Relaxed structures from a DFT study of one added water molecule (whole or as two hydroxyls) in amorphous In-Zn oxide (In:Zn = 2:1)

They can include metastable forms and reference structures, such as a clean host or a free molecule. Learned potentials proposed many of the starting structures, and made any amorphous part.

A periodic cell (H2In48O97Zn24), relaxed in r2SCAN:
171
Lattice="12.9793 0 0 0 12.9793 0 0 0 12.9793" pbc="T T T"
H 7.819 4.396 0.075
In 7.383 1.555 0.253
Zn 10.322 3.274 0.308
O 0.356 1.675 0.443
In 12.514 10.932 0.406
In 4.231 7.628 0.514
O 4.747 5.629 0.648
O 2.162 6.968 0.59
In 10.274 8.587 0.605
O 10.904 12.463 0.574
O 12.038 7.118 0.827
Zn 7.14 9.877 0.817
O 5.298 1.314 0.915
Zn 7.654 6.798 0.855
O 8.981 10.419 0.88
O 8.463 3.194 0.958
In 2.693 4.889 1.038
O 6.264 8.152 1.072
O 3.983 9.637 1.124
Zn 1.897 0.459 1.232
In 5.619 12.25 1.727
O 7.675 0.132 1.76
O 11.532 9.722 1.849
In 0.33 3.149 1.907
Zn 0.701 7.336 1.874
O 0.715 11.955 1.872
O 9.335 7.301 2.048
In 2.272 10.447 2.005
O 11.237 3.708 2.083
O 3.449 12.314 2.091
In 10.869 5.838 2.198
In 9.613 12.067 2.253
O 2.175 1.986 2.48
O 1.006 5.136 2.503
O 7.221 5.73 2.553
In 4.295 2.041 2.747
Zn 8.169 4.002 2.716
O 3.866 4.07 2.675
O 6.476 10.545 2.703
In 5.219 5.58 2.862
O 3.941 7.257 2.93
In 5.117 9.02 2.924
O 1.156 8.877 3.036
O 9.644 1.094 3.412
O 12.727 1.768 3.533
Zn 12.811 12.685 3.451
O 5.441 0.428 3.605
O 12.013 6.99 3.611
In 11.979 9.205 3.746
O 11.238 11.657 3.812
In 7.518 0.897 3.881
O 9.508 5.122 3.928
In 10.888 2.614 3.98
O 7.224 2.979 4.033
In 8.345 7.041 3.972
O 3.554 10.158 3.975
O 8.461 11.817 4.035
Zn 3.472 12.297 4.04
Zn 2.601 8.168 4.252
O 6.494 8.165 4.337
In 0.441 5.687 4.449
In 7.545 10.083 4.603
In 1.533 1.937 4.665
O 1.357 12.781 4.711
O 3.664 2.133 4.841
O 9.231 8.811 4.83
O 5.392 5.038 4.93
O 11.852 4.236 5.052
O 1.566 4.1 5.315
In 10.003 12.527 5.297
Zn 7.208 4.253 5.491
O 1.41 7.16 5.625
In 3.638 4.121 5.667
O 3.935 8.167 5.806
O 12.037 9.336 5.767
O 10.751 1.469 5.918
O 7.686 6.208 5.923
O 8.014 0.653 6.014
In 10.173 5.127 6.003
In 5.602 6.899 5.985
O 3.608 12.285 5.971
In 4.103 10.232 6.105
O 6.289 10.624 6.21
Zn 4.3 1.149 6.381
Zn 0.072 3.773 6.657
In 1.51 12.082 6.694
Zn 0.492 8.604 6.762
In 10.215 9.15 6.753
O 9.509 11.19 6.799
O 0.8 1.972 6.871
O 8.656 3.918 6.878
Zn 2.792 7.095 7.038
O 1.909 10.019 7.015
O 4.018 5.616 7.129
O 10.169 6.923 7.085
Zn 6.91 12.447 7.052
Zn 12.076 1.131 7.324
In 9.13 1.946 7.258
O 3.555 2.832 7.364
O 12.63 12.321 7.601
O 11.62 4.456 7.727
Zn 8.093 7.002 7.724
O 5.41 0.554 7.794
O 6.024 7.619 7.892
O 8.529 8.948 8.242
In 6.463 9.671 8.227
O 4.405 10.345 8.239
O 0.037 7.636 8.422
O 2.368 12.829 8.536
In 2.138 1.914 8.625
O 6.198 3.738 8.559
O 10.816 1.762 8.682
In 11.418 6.315 8.687
In 4.157 4.315 8.836
O 11.09 10 8.835
O 7.165 11.581 8.814
O 8.051 1.415 8.95
Zn 7.949 4.389 8.896
O 2.939 7.733 8.899
In 9.239 11.098 8.896
O 2.006 4.876 9.081
In 2.498 9.775 9.097
In 4.304 12.268 9.136
In 6.068 1.852 9.406
In 12.318 11.728 9.542
H 1.416 4.274 9.568
O 8.025 6.289 9.583
Zn 1.376 6.645 9.567
In 11.61 3.347 9.78
In 4.881 7.499 9.835
O 3.831 2.342 9.972
O 0.682 2.526 10.018
O 0.717 10.184 10.016
O 9.449 3.896 10.077
O 10.375 12.397 10.187
O 12.334 5.183 10.288
O 10.476 7.359 10.26
In 12.081 8.796 10.295
O 6.287 8.934 10.289
In 9.461 1.377 10.428
O 4.716 5.553 10.438
In 8.353 8.366 10.419
O 5.486 0.143 10.634
O 3.374 11.041 10.669
O 8.463 10.444 10.842
Zn 6.933 11.815 11.039
O 0.559 7.449 11.173
In 9.274 5.68 11.281
O 12.914 12.313 11.529
O 6.281 2.609 11.607
O 3.791 8.373 11.561
Zn 1.823 11.769 11.581
O 10.912 2.219 11.722
O 8.3 0.256 11.831
In 1.571 2.558 11.902
In 4.397 1.464 11.962
In 5.422 4.478 12.031
O 11.234 9.813 12.029
Zn 4.509 10.19 12.061
In 9.712 11.48 12.1
In 12.568 5.836 12.244
Zn 1.849 8.448 12.17
O 2.536 0.579 12.268
O 8.782 7.614 12.342
Zn 11.972 0.77 12.452
O 7.461 5.172 12.522
O 3.464 3.391 12.576
O 10.579 5.142 12.821
O 6.019 11.191 12.769
O 0.869 4.305 12.937
O 1.471 10.179 12.94

A periodic cell (H2In48O97Zn24), relaxed in HSE06:
171
Lattice="12.9793 0 0 0 12.9793 0 0 0 12.9793" pbc="T T T"
H 7.825 4.402 0.057
In 7.375 1.555 0.248
Zn 10.308 3.285 0.302
O 0.353 1.686 0.449
In 12.508 10.921 0.436
In 4.258 7.615 0.488
O 4.77 5.627 0.624
O 2.209 6.935 0.55
In 10.273 8.589 0.633
O 10.9 12.448 0.572
Zn 7.655 6.8 0.848
Zn 7.14 9.897 0.821
O 5.289 1.307 0.903
O 8.447 3.193 0.944
O 12.052 7.08 0.858
O 8.989 10.427 0.897
In 2.723 4.872 1.003
O 6.268 8.161 1.06
O 3.968 9.605 1.117
Zn 1.902 0.455 1.24
In 5.618 12.265 1.727
O 7.667 0.148 1.759
Zn 0.764 7.251 1.839
In 0.34 3.161 1.908
O 11.541 9.7 1.882
O 0.726 11.935 1.886
In 2.273 10.425 1.997
O 11.25 3.719 2.086
O 9.34 7.288 2.054
O 3.453 12.283 2.089
In 10.862 5.827 2.212
In 9.598 12.111 2.26
O 2.184 1.98 2.487
O 1.046 5.141 2.513
O 3.903 4.054 2.607
O 7.208 5.736 2.555
Zn 8.148 3.995 2.711
O 6.446 10.552 2.699
In 4.295 2.043 2.753
In 5.214 5.575 2.86
O 3.954 7.247 2.922
In 5.109 9.013 2.904
O 1.176 8.814 3.004
O 9.594 1.172 3.404
O 12.748 1.8 3.536
Zn 12.815 12.693 3.457
O 5.438 0.448 3.59
O 11.989 6.925 3.657
In 12.055 9.074 3.717
O 11.185 11.775 3.777
In 7.504 0.923 3.889
O 9.486 5.13 3.941
In 10.906 2.605 3.985
O 7.173 2.993 4.024
In 8.321 7.038 3.971
O 3.545 10.136 3.974
O 8.428 11.839 4.037
Zn 3.461 12.279 4.032
Zn 2.622 8.149 4.252
O 6.474 8.172 4.319
In 0.456 5.665 4.455
In 7.515 10.095 4.581
In 1.54 1.941 4.672
O 1.344 12.798 4.739
O 9.161 8.806 4.84
O 3.658 2.149 4.851
O 5.348 5.058 4.928
O 11.843 4.229 5.054
O 1.571 4.098 5.322
In 9.968 12.534 5.298
Zn 7.201 4.268 5.477
O 1.409 7.155 5.619
In 3.632 4.119 5.702
O 12.019 9.306 5.722
O 3.935 8.175 5.819
O 10.744 1.452 5.926
O 7.652 6.213 5.918
O 8.019 0.664 6.024
In 10.176 5.13 5.999
In 5.593 6.91 5.978
O 3.608 12.271 5.957
In 4.108 10.231 6.108
O 6.286 10.621 6.207
Zn 4.277 1.14 6.396
Zn 0.052 3.764 6.657
In 10.191 9.144 6.703
In 1.52 12.086 6.706
Zn 0.472 8.609 6.762
O 9.558 11.187 6.805
O 0.794 1.982 6.886
O 8.662 3.919 6.86
Zn 2.796 7.095 7.042
O 1.9 10.027 7.023
O 4.016 5.611 7.147
O 10.166 6.923 7.071
Zn 6.912 12.448 7.057
Zn 12.072 1.113 7.332
In 9.136 1.959 7.261
O 3.549 2.833 7.379
O 11.614 4.477 7.727
Zn 8.085 7.016 7.718
O 12.672 12.33 7.653
O 5.414 0.552 7.799
O 6.014 7.642 7.875
O 8.535 8.957 8.234
In 6.468 9.681 8.225
O 4.407 10.363 8.238
O 0.032 7.624 8.419
O 2.404 12.862 8.508
In 2.132 1.927 8.638
O 6.196 3.734 8.59
O 10.815 1.776 8.689
In 11.41 6.323 8.682
O 7.199 11.575 8.806
In 4.164 4.313 8.851
Zn 7.951 4.391 8.909
O 2.937 7.75 8.906
O 11.105 9.993 8.861
In 9.257 11.064 8.894
O 8.065 1.467 8.965
O 2.028 4.885 9.127
In 2.499 9.784 9.091
In 4.305 12.275 9.138
In 6.07 1.848 9.405
H 1.435 4.278 9.597
O 8.029 6.307 9.578
Zn 1.368 6.653 9.576
In 12.317 11.7 9.56
In 11.595 3.361 9.785
In 4.881 7.506 9.818
O 3.841 2.337 9.965
O 0.691 2.547 10.03
O 0.722 10.163 10.018
O 9.473 3.945 10.069
O 10.479 7.361 10.25
O 10.373 12.373 10.188
O 12.328 5.187 10.288
In 12.079 8.788 10.314
O 6.294 8.923 10.265
In 9.48 1.336 10.421
O 4.749 5.566 10.426
In 8.347 8.364 10.419
O 5.485 0.149 10.628
O 3.363 11.049 10.659
O 8.472 10.434 10.846
Zn 6.945 11.826 11.048
O 0.544 7.447 11.191
In 9.286 5.7 11.273
O 12.907 12.299 11.534
O 6.268 2.613 11.618
O 3.807 8.375 11.554
Zn 1.816 11.769 11.593
O 10.896 2.206 11.715
O 8.307 0.257 11.837
In 1.561 2.559 11.912
In 4.391 1.476 11.953
In 5.441 4.487 12.012
O 11.241 9.798 12.062
Zn 4.496 10.197 12.063
In 9.717 11.459 12.107
In 12.56 5.823 12.245
Zn 1.862 8.444 12.163
O 2.535 0.592 12.271
O 8.8 7.623 12.339
Zn 11.971 0.764 12.462
O 3.454 3.399 12.541
O 7.475 5.176 12.507
O 10.581 5.144 12.805
O 6.009 11.197 12.773
O 0.869 4.305 12.953
O 1.458 10.172 12.95

A periodic cell (H2In48O97Zn24), relaxed in r2SCAN:
171
Lattice="12.9793 0 0 0 12.9793 0 0 0 12.9793" pbc="T T T"
O 10.547 5.2 0.029
H 7.744 4.221 0.116
In 7.33 1.531 0.243
Zn 10.282 3.291 0.298
O 0.286 1.66 0.447
In 12.509 10.959 0.394
O 4.681 5.567 0.649
In 4.183 7.587 0.56
In 10.281 8.632 0.567
O 10.898 12.469 0.557
O 2.091 6.948 0.677
O 12.036 7.231 0.762
Zn 7.088 9.927 0.817
O 8.945 10.414 0.826
O 5.254 1.273 0.905
O 8.381 3.216 0.937
Zn 7.725 6.937 0.912
O 6.234 8.167 1.063
O 3.964 9.627 1.136
Zn 1.841 0.477 1.24
In 2.613 4.843 1.164
O 7.721 0.125 1.74
In 5.649 12.308 1.845
In 0.197 3.083 1.947
Zn 0.623 7.435 1.932
O 11.471 9.808 1.852
O 0.719 11.96 1.895
In 2.273 10.466 1.989
O 11.102 3.676 2.131
O 9.352 7.429 2.068
In 10.874 5.9 2.196
In 9.671 11.958 2.249
O 3.467 12.391 2.224
O 2.086 2.021 2.447
O 7.281 5.706 2.421
O 0.936 5 2.532
In 4.171 1.973 2.717
Zn 8.348 4.103 2.707
O 6.447 10.561 2.734
O 3.868 4.067 2.817
In 5.285 5.556 2.817
O 3.973 7.22 2.925
In 5.1 9.021 2.942
O 1.147 8.972 3.062
O 9.824 0.875 3.378
O 12.162 7.045 3.492
Zn 12.788 12.722 3.47
O 5.631 0.691 3.599
O 12.661 1.76 3.604
In 7.693 0.924 3.846
In 11.985 9.327 3.764
O 11.338 11.543 3.904
In 10.757 2.595 4.034
O 9.602 5.381 3.965
In 8.408 7.127 4.012
O 3.514 10.133 3.983
O 8.511 11.764 4.023
Zn 3.155 12.276 4.115
O 8.194 2.996 4.26
Zn 2.575 8.172 4.255
O 6.512 8.151 4.308
In 0.398 5.616 4.475
In 7.53 10.098 4.636
In 1.382 2.037 4.821
O 3.536 2.008 4.805
O 5.623 4.879 4.846
O 1.283 12.832 4.803
O 9.239 8.878 4.881
O 11.846 4.198 5.004
In 10.052 12.484 5.306
O 1.652 4.165 5.378
In 3.767 4.034 5.485
Zn 7.429 4.316 5.512
O 1.401 7.136 5.612
O 3.958 8.134 5.779
O 12.037 9.301 5.796
O 10.692 1.457 5.945
O 7.705 6.266 5.939
O 7.988 0.623 5.991
In 5.636 6.853 5.967
O 3.553 12.234 5.996
In 10.327 5.106 6.052
In 4.088 10.198 6.105
O 6.263 10.602 6.223
Zn 4.263 1.095 6.353
Zn 0.509 8.569 6.745
In 10.227 9.187 6.794
O 9.484 11.209 6.824
In 1.46 12.075 6.777
O 4.101 5.577 6.919
O 0.8 2.123 6.987
O 8.762 4.015 7.036
Zn 2.813 7.008 6.989
O 1.887 10.01 7.029
O 10.215 6.933 7.077
Zn 6.9 12.442 7.063
In 9.046 1.964 7.22
Zn 0.763 4.157 7.206
Zn 12.058 1.322 7.324
O 3.574 2.802 7.293
O 12.589 12.475 7.63
Zn 8.145 7 7.72
O 5.372 0.528 7.779
O 11.885 4.548 7.799
O 6.03 7.562 7.914
O 8.536 8.948 8.247
In 6.462 9.622 8.229
O 4.395 10.274 8.237
O 6.116 3.751 8.533
O 0.069 7.675 8.453
O 2.368 12.824 8.578
In 2.173 1.921 8.667
O 10.729 1.927 8.687
In 4.064 4.354 8.699
O 1.893 4.84 8.677
In 11.432 6.392 8.692
O 11.096 10.074 8.844
O 7.116 11.545 8.818
O 7.984 1.372 8.9
O 2.967 7.68 8.861
In 9.213 11.149 8.914
Zn 7.833 4.421 8.964
In 2.49 9.709 9.095
In 4.307 12.198 9.103
In 6.003 1.86 9.38
Zn 1.433 6.525 9.469
In 12.275 11.802 9.54
O 8.203 6.276 9.567
In 11.821 3.3 9.745
In 4.873 7.473 9.859
O 3.789 2.388 10.009
O 0.733 10.244 10.01
O 0.662 2.345 10.088
O 10.492 7.529 10.231
O 10.332 12.497 10.175
O 6.297 8.882 10.31
In 12.137 8.853 10.288
In 9.365 1.537 10.429
O 4.572 5.513 10.394
In 8.37 8.361 10.427
O 8.889 3.764 10.488
O 11.676 5.179 10.501
O 5.446 0.112 10.596
O 3.377 10.983 10.665
O 8.451 10.45 10.847
Zn 6.902 11.813 11.046
O 0.599 7.321 11.093
In 9.565 5.714 11.217
H 7.738 4.295 11.549
Zn 1.79 11.71 11.525
O 12.889 12.314 11.53
O 6.158 2.545 11.597
O 3.768 8.322 11.596
O 10.916 2.282 11.704
O 8.261 0.29 11.799
In 1.546 2.526 11.944
In 4.352 1.341 11.957
In 5.157 4.361 11.987
O 11.235 9.849 12.008
Zn 4.484 10.169 12.093
In 9.69 11.544 12.072
Zn 1.813 8.37 12.183
O 2.486 0.511 12.293
O 7.365 4.849 12.323
In 12.594 5.843 12.305
O 8.792 7.501 12.329
Zn 11.92 0.788 12.395
O 3.393 3.303 12.703
O 5.972 11.223 12.788
O 0.839 4.296 12.911
O 1.44 10.129 12.934

A periodic cell (H2In48O97Zn24), relaxed in HSE06:
171
Lattice="12.9793 0 0 0 12.9793 0 0 0 12.9793" pbc="T T T"
O 10.542 5.19 0.024
H 7.739 4.22 0.109
In 7.321 1.533 0.246
Zn 10.28 3.288 0.308
O 0.308 1.674 0.447
In 12.506 10.949 0.402
In 4.196 7.597 0.549
O 4.688 5.594 0.615
In 10.287 8.622 0.582
O 10.892 12.458 0.566
O 2.105 6.956 0.677
O 12.027 7.195 0.76
Zn 7.102 9.945 0.819
O 8.969 10.425 0.846
O 5.249 1.262 0.899
O 8.38 3.2 0.94
Zn 7.722 6.944 0.91
In 2.63 4.862 1.127
O 6.239 8.185 1.052
O 3.959 9.617 1.132
Zn 1.865 0.461 1.237
O 7.701 0.145 1.755
O 11.527 9.751 1.843
In 5.631 12.304 1.83
In 0.252 3.08 1.949
Zn 0.617 7.436 1.917
O 0.721 11.947 1.888
In 2.269 10.449 1.974
O 11.159 3.673 2.132
O 9.358 7.409 2.072
In 10.867 5.879 2.199
In 9.628 12.033 2.244
O 3.457 12.334 2.198
O 7.253 5.727 2.431
O 2.118 1.981 2.467
O 0.993 4.968 2.546
In 4.192 1.99 2.729
O 3.907 4.051 2.705
Zn 8.28 4.081 2.71
O 6.437 10.567 2.725
In 5.262 5.566 2.812
O 3.979 7.234 2.914
In 5.103 9.023 2.925
O 1.155 8.97 3.06
O 9.764 0.959 3.406
O 12.173 7.011 3.479
Zn 12.815 12.7 3.48
O 5.579 0.637 3.589
O 12.716 1.757 3.607
In 12.011 9.316 3.749
In 7.633 0.935 3.87
O 11.301 11.581 3.869
In 10.853 2.582 4.028
O 9.563 5.338 3.953
In 8.377 7.104 4.001
O 3.534 10.123 3.991
O 8.494 11.783 4.021
Zn 3.18 12.252 4.102
O 7.86 3.006 4.217
Zn 2.589 8.177 4.26
O 6.501 8.162 4.299
In 0.412 5.606 4.464
In 7.517 10.101 4.612
In 1.424 2.027 4.831
O 3.565 2.065 4.823
O 1.302 12.831 4.82
O 5.519 4.96 4.853
O 9.187 8.857 4.881
O 11.831 4.218 5.005
In 10.023 12.496 5.297
O 1.647 4.164 5.389
Zn 7.346 4.322 5.526
In 3.746 4.059 5.566
O 1.4 7.133 5.608
O 3.953 8.15 5.798
O 12.011 9.275 5.765
O 10.702 1.449 5.945
O 7.673 6.257 5.931
O 8.011 0.621 6.005
In 10.295 5.101 6.035
In 5.619 6.879 5.968
O 3.568 12.232 5.988
In 4.11 10.207 6.107
O 6.28 10.598 6.221
Zn 4.257 1.096 6.368
Zn 0.493 8.574 6.74
In 10.199 9.178 6.755
O 9.535 11.21 6.828
In 1.483 12.079 6.786
O 0.812 2.12 6.99
O 8.754 3.995 7.003
O 4.104 5.592 6.983
Zn 2.813 7.019 7
O 1.881 10.02 7.037
O 10.208 6.919 7.059
Zn 6.91 12.44 7.073
In 9.063 1.964 7.23
Zn 0.752 4.153 7.224
Zn 12.067 1.304 7.331
O 3.574 2.804 7.321
Zn 8.133 7.005 7.713
O 12.639 12.481 7.678
O 5.387 0.528 7.787
O 11.873 4.547 7.81
O 6.031 7.588 7.901
O 8.547 8.951 8.239
In 6.474 9.63 8.233
O 4.406 10.294 8.235
O 0.054 7.66 8.445
O 6.109 3.747 8.558
O 2.406 12.849 8.555
In 2.17 1.927 8.68
O 10.737 1.928 8.696
In 4.059 4.351 8.734
O 1.894 4.843 8.688
In 11.418 6.388 8.677
O 7.152 11.537 8.818
O 7.995 1.413 8.913
O 2.963 7.706 8.875
O 11.108 10.068 8.861
In 9.235 11.121 8.915
Zn 7.833 4.409 8.982
In 2.494 9.728 9.088
In 4.315 12.208 9.107
In 6.007 1.859 9.382
Zn 1.427 6.536 9.468
O 8.22 6.273 9.557
In 12.271 11.778 9.555
In 11.817 3.3 9.75
In 4.871 7.481 9.849
O 3.789 2.388 10.008
O 0.733 10.225 10.008
O 0.668 2.373 10.094
O 10.497 7.521 10.218
O 10.328 12.48 10.179
In 12.136 8.841 10.292
O 6.315 8.86 10.288
In 9.376 1.524 10.436
O 4.599 5.526 10.393
In 8.378 8.351 10.423
O 8.896 3.771 10.506
O 11.671 5.175 10.496
O 5.447 0.121 10.593
O 3.373 10.991 10.653
O 8.466 10.436 10.852
O 0.584 7.316 11.1
Zn 6.921 11.829 11.053
In 9.575 5.715 11.213
Zn 1.788 11.709 11.533
O 12.882 12.3 11.536
O 6.147 2.549 11.608
H 7.76 4.291 11.553
O 3.781 8.326 11.594
O 10.915 2.266 11.706
O 8.272 0.295 11.816
In 1.552 2.537 11.944
In 4.353 1.356 11.952
In 5.165 4.37 11.982
O 11.238 9.835 12.022
Zn 4.475 10.177 12.095
In 9.704 11.524 12.073
Zn 1.82 8.362 12.177
O 2.494 0.526 12.281
O 7.37 4.834 12.324
In 12.583 5.829 12.299
O 8.808 7.5 12.323
Zn 11.932 0.784 12.416
O 3.393 3.321 12.667
O 5.974 11.227 12.785
O 0.853 4.31 12.904
O 1.435 10.127 12.933

A periodic cell (In48O96Zn24), relaxed in r2SCAN:
168
Lattice="12.9793 0 0 0 12.9793 0 0 0 12.9793" pbc="T T T"
In 7.46 1.682 0.228
Zn 10.278 3.41 0.268
O 0.264 1.74 0.356
In 12.555 11.036 0.404
O 10.924 12.519 0.484
O 2.29 6.936 0.571
In 4.308 7.607 0.587
In 10.306 8.69 0.679
O 5.387 1.358 0.836
O 4.805 5.569 0.768
Zn 7.115 9.899 0.821
O 8.955 10.454 0.825
Zn 7.658 6.792 0.859
O 12.098 7.27 0.925
O 8.545 3.188 1.049
Zn 1.901 0.585 1.069
In 2.792 4.781 1.088
O 6.291 8.184 1.181
O 4.003 9.627 1.206
O 7.872 0.228 1.784
O 2.333 2.388 1.769
In 0.31 3.288 1.794
In 5.681 12.365 1.751
Zn 0.877 7.217 1.859
O 0.791 12.058 1.875
In 2.325 10.507 2.01
O 11.221 3.761 2.065
O 9.364 7.403 2.077
O 11.378 10.092 2.105
In 10.867 5.904 2.224
In 9.679 11.942 2.162
O 3.48 12.569 2.185
O 1.072 5.242 2.512
In 4.197 2.022 2.638
O 7.335 5.721 2.612
O 6.491 10.669 2.744
Zn 8.38 4.076 2.82
In 5.358 5.538 2.947
O 3.869 4.13 2.953
O 1.204 8.834 2.985
In 5.11 9.109 2.967
O 4.072 7.228 3.126
Zn 12.851 12.94 3.309
O 12.938 1.992 3.45
O 10.953 0.047 3.537
O 5.634 0.731 3.564
O 11.988 6.931 3.726
In 12.129 8.996 3.699
In 7.649 0.892 3.862
In 10.947 2.546 3.942
O 8.861 2.561 3.929
O 9.588 5.365 4.01
In 8.365 7.096 4.046
O 3.477 10.255 3.956
O 8.64 11.88 4.037
Zn 3.093 12.484 4.08
Zn 2.598 8.148 4.304
O 6.516 8.302 4.35
In 0.456 5.619 4.489
O 3.368 1.89 4.649
In 7.585 10.191 4.634
O 5.837 4.262 4.75
O 1.149 12.909 4.815
O 11.935 4.164 4.946
O 9.214 8.876 4.873
In 1.297 2.132 5.021
In 3.82 4.017 5.288
O 1.713 4.215 5.398
In 10.096 12.56 5.434
O 1.361 7.171 5.652
O 12.075 9.46 5.695
O 10.815 1.511 5.924
O 3.817 8.292 5.885
O 8.104 0.684 6.02
In 10.426 5.151 5.978
O 7.495 6.368 6.02
In 5.567 7.198 5.982
O 3.484 12.345 5.963
In 4.048 10.339 6.076
Zn 6.984 4.433 6.249
O 6.273 10.746 6.183
Zn 4.239 1.167 6.303
O 4.258 5.649 6.652
In 10.28 9.122 6.746
Zn 0.461 8.608 6.797
O 9.556 11.15 6.76
In 1.431 12.122 6.772
O 8.822 4.103 6.914
O 1.832 10.085 7.046
Zn 6.888 12.542 7.015
O 0.796 2.246 7.073
Zn 2.73 6.859 7.08
O 10.127 6.961 7.09
In 9.175 2.105 7.184
O 3.626 2.886 7.151
Zn 0.745 4.313 7.228
Zn 12.114 1.369 7.412
O 12.548 12.491 7.605
O 5.41 0.649 7.728
O 11.858 4.62 7.675
Zn 8.061 7.136 7.745
O 5.94 7.818 7.936
O 6.342 3.935 8.213
O 4.387 10.485 8.19
O 8.499 9.054 8.277
In 6.434 9.832 8.26
O 2.088 5.142 8.375
O 12.887 7.667 8.445
In 4.208 4.478 8.527
O 2.351 12.965 8.548
O 10.79 1.943 8.696
In 2.235 2.067 8.658
In 11.232 6.292 8.807
O 11.134 10.058 8.821
O 7.242 11.731 8.77
Zn 8.088 4.578 8.896
O 2.927 7.729 8.903
In 9.27 11.096 8.864
O 8.089 1.807 8.953
In 2.519 9.757 9.067
In 4.274 12.373 9.124
In 6.066 2.029 9.288
Zn 1.247 6.522 9.519
In 12.362 11.784 9.525
O 7.905 6.487 9.599
O 3.982 2.532 9.798
In 11.745 3.47 9.794
O 9.805 4.532 9.835
In 4.878 7.546 9.835
O 0.708 2.503 10.043
O 0.758 10.262 10.008
O 10.402 12.433 10.138
O 12.582 5.302 10.275
O 4.749 5.548 10.252
In 12.133 8.832 10.274
In 9.492 1.354 10.362
O 10.47 7.476 10.353
O 6.174 9.131 10.354
In 8.274 8.469 10.474
O 5.503 0.261 10.56
O 3.422 11.04 10.632
O 8.438 10.547 10.815
Zn 6.942 11.966 11.053
O 0.633 7.549 11.189
In 9.19 5.857 11.401
O 6.344 2.713 11.499
Zn 1.871 11.799 11.525
O 12.945 12.368 11.513
O 10.845 2.358 11.627
O 3.877 8.355 11.626
O 8.327 0.322 11.81
Zn 4.759 10.13 11.814
In 4.458 1.615 11.892
In 1.585 2.671 11.913
In 5.554 4.638 11.958
O 2.589 0.673 12.136
O 11.292 9.864 12.099
In 9.742 11.503 12.052
Zn 1.946 8.49 12.203
Zn 11.928 0.862 12.321
In 12.599 5.982 12.258
O 3.539 3.527 12.403
O 7.381 5.496 12.388
O 8.779 7.833 12.409
O 10.638 5.284 12.838
O 6.043 11.254 12.783
O 0.884 4.413 12.942
O 1.496 10.239 12.97
